Relaxed structures: CaIr2SiGe

Films of CaIr2SiGe with (100) faces were cut to different thicknesses. Each has the bulk's composition, and bare surfaces. The in-plane lattice was held at the bulk's, and all atoms relaxed.

CaIr2SiGe (I4mm), relaxed in PBEsol (GPAW):
{"group": "I4mm", "cell": {"a": 4.102, "c": 10.154}, "sites": [["Ca", "2a", 0, 0, 0.0006], ["Ge", "2a", 0, 0, 0.6203], ["Ir", "4b", 0, 0.5, 0.2556], ["Si", "2a", 0, 0, 0.3719]]}

The (100) surface of CaIr2SiGe (I4mm), 4.1 Å film, relaxed in r2SCAN (VASP):
10
Lattice="10.1738 0 0 0 4.1266 0 0 0 15.0513" pbc="T T F"
Ge 1.309 2.063 6.182
Si 8.769 2.063 6.376
Ir 2.45 0 6.617
Ir 7.789 0 6.692
Ca 5.159 2.063 6.662
Ca 0.072 0 8.389
Ir 2.702 2.063 8.359
Ir 7.537 2.063 8.434
Si 3.682 0 8.675
Ge 6.396 0 8.869

The (100) surface of CaIr2SiGe (I4mm), 4.1 Å film, relaxed in PBEsol (GPAW):
10
Lattice="10.1535 0 0 0 4.1022 0 0 0 15.0513" pbc="T T F"
Ge 1.29 2.051 6.168
Si 8.78 2.051 6.355
Ir 2.441 0 6.642
Ir 7.773 0 6.703
Ca 5.141 2.051 6.682
Ir 2.696 2.051 8.348
Ca 0.065 0 8.369
Ir 7.518 2.051 8.409
Si 3.703 0 8.696
Ge 6.366 0 8.883

The (100) surface of CaIr2SiGe (I4mm), 6.2 Å film, relaxed in r2SCAN (VASP):
15
Lattice="10.1738 0 0 0 4.1266 0 0 0 17.1026" pbc="T T F"
Ge 1.357 2.063 6.274
Ca 5.065 2.063 6.397
Si 8.786 2.063 6.401
Ir 2.52 0 6.623
Ir 7.757 0 6.635
Ca 0.039 0 8.551
Si 3.787 0 8.551
Ge 6.262 0 8.551
Ir 2.659 2.063 8.551
Ir 7.623 2.063 8.551
Ir 2.52 0 10.48
Ir 7.757 0 10.468
Ca 5.065 2.063 10.706
Si 8.786 2.063 10.701
Ge 1.357 2.063 10.829

The (100) surface of CaIr2SiGe (I4mm), 6.2 Å film, relaxed in PBEsol (GPAW):
15
Lattice="10.1535 0 0 0 4.1022 0 0 0 17.1026" pbc="T T F"
Ge 1.329 2.051 6.285
Ca 5.049 2.051 6.427
Si 8.796 2.051 6.41
Ir 2.511 0 6.63
Ir 7.744 0 6.645
Ca 0.04 0 8.551
Si 3.787 0 8.551
Ge 6.248 0 8.551
Ir 2.635 2.051 8.551
Ir 7.626 2.051 8.551
Ir 2.511 0 10.473
Ir 7.744 0 10.458
Ca 5.049 2.051 10.675
Si 8.796 2.051 10.693
Ge 1.329 2.051 10.818

The (100) surface of CaIr2SiGe (I4mm), 8.2 Å film, relaxed in r2SCAN (VASP):
20
Lattice="10.1738 0 0 0 4.1266 0 0 0 19.1539" pbc="T T F"
Ge 1.419 2.063 6.223
Si 8.724 2.063 6.309
Ca 5.063 2.063 6.394
Ir 7.708 0 6.612
Ir 2.56 0 6.661
Ca 0.021 0 8.318
Ir 7.635 2.063 8.525
Si 3.787 0 8.632
Ge 6.29 0 8.601
Ir 2.656 2.063 8.573
Si 8.874 2.063 10.522
Ir 2.548 0 10.629
Ir 7.743 0 10.581
Ge 1.203 2.063 10.553
Ca 5.108 2.063 10.836
Ir 2.621 2.063 12.542
Ir 7.646 2.063 12.493
Si 3.637 0 12.845
Ca 10.15 0 12.76
Ge 6.506 0 12.931

The (100) surface of CaIr2SiGe (I4mm), 8.2 Å film, relaxed in PBEsol (GPAW):
20
Lattice="10.1535 0 0 0 4.1022 0 0 0 19.1539" pbc="T T F"
Ge 1.365 2.051 6.251
Si 8.761 2.051 6.337
Ca 5.052 2.051 6.435
Ir 7.709 0 6.63
Ir 2.539 0 6.668
Ca 0.021 0 8.355
Ir 7.632 2.051 8.528
Si 3.785 0 8.628
Ge 6.274 0 8.603
Ir 2.634 2.051 8.567
Si 8.862 2.051 10.525
Ir 2.555 0 10.626
Ir 7.711 0 10.587
Ge 1.197 2.051 10.551
Ca 5.097 2.051 10.799
Ir 2.633 2.051 12.524
Ir 7.616 2.051 12.486
Ca 10.129 0 12.719
Si 3.684 0 12.817
Ge 6.441 0 12.903
